Computed properties of CaNiZn (Imma)

CaNiZn was derived from CaNiAu (Imma; itself a constructed crystal) by replacing Au by Zn.

Method
Our DFT code relaxed the cell in r2SCAN, with our DFT code's soft PAW datasets, plane waves to 500 eV, Gaussian smearing of 0.1 eV. A copy was also relaxed with PBEsol (our DFT code).

Computing times, on virtual CPUs of a shared AMD EPYC server
Method | k-points | One run
r2SCAN (our DFT code) | 9×9×9 | 66 s on 1 CPU
PBEsol (our DFT code) | 9×9×9 | 33 s on 1 CPU
MS-PBEl (VASP) | 9×9×9 | not given
r2SCAN+rVV10 (VASP) | 9×9×9 | not given
HSE06 (our DFT code) | 7×7×7 | 54 s on 4 CPUs
HSEsol (our DFT code) | 7×7×7 | 55 s on 4 CPUs
PBEsol+DMFT (w2dynamics) | 8×8×8 | not given
One run is the wall time to compute the 6-atom cell from scratch, at fixed geometry with those k-points, plus any analysis of its bands, orbitals and charges, which differs between methods. DMFT's k-points and times are for primitive cells, which can have fewer atoms, and one run covers its bands and all the iterations of its loop.

The properties listed below are for a state with no moment on Ni. The plasma energy is the unscreened one, from the bands' slopes on the Fermi surface, which was sampled on a fine grid of its own, and not on the k-mesh. It is not the plasmon's energy, which is shifted by transitions between bands. Among metals that have been measured, Drude fits to optical data mostly come within 10% of such values for simple and noble metals. They are up to about 40% lower for transition metals and their compounds, and lower still for strongly correlated ones. The mean over directions is a root mean square. The resistivity is only the part that phonons cause in a perfect, ordered crystal, by the Boltzmann equation with harmonic phonons and no thermal expansion. In tests, half of 74 compounds measured 1.1 to 2 times r2SCAN's value, or 1.2 to 2.1 times PBEsol's, in part from their defects. A quarter measured more, carbides often several times as much, and a few about a third less than was computed. The mean over directions is the inverse of the mean conductivity, and is near a polycrystal's value.

Properties
Formation energy (eV/atom): r2SCAN gives −0.192, PBEsol gives −0.217
Volume per atom (Å³): r2SCAN gives 17.10, PBEsol gives 16.68
Resistivity from phonons at 300 K (mean over directions), in μΩ cm: PBEsol gives 22.6
Drude plasma energy (mean over directions), in eV: r2SCAN gives 4.65, PBEsol gives 4.55

It has no band gap in r2SCAN. It has none in HSE06 or HSEsol either. Dynamical mean-field theory (PBEsol+DMFT in w2dynamics; U = 8.5 eV and J = 0.93 eV on Ni d) describes the paramagnet at 600 K. Such results depend on U and J. The paramagnet is a Fermi liquid. It has a mass enhancement of 1.2 and no large unscreened d moment.

Stability
At 0 K, r2SCAN finds an imaginary vibration in a supercell of 48 atoms, which may only come from too few k-points, though PBEsol finds no imaginary vibration in a supercell of 48 atoms.

Structure
data_CaNiZn
_symmetry_space_group_name_H-M 'Imma'
_symmetry_Int_Tables_number 74
_cell_length_a 5.334
_cell_length_b 5.362
_cell_length_c 7.173
_cell_angle_alpha 90
_cell_angle_beta 90
_cell_angle_gamma 90
loop_
_atom_site_label
_atom_site_fract_x
_atom_site_fract_y
_atom_site_fract_z
Ca1 0 0.25 0.3662
Ni1 0 0 0
Zn1 0.25 0.25 0.75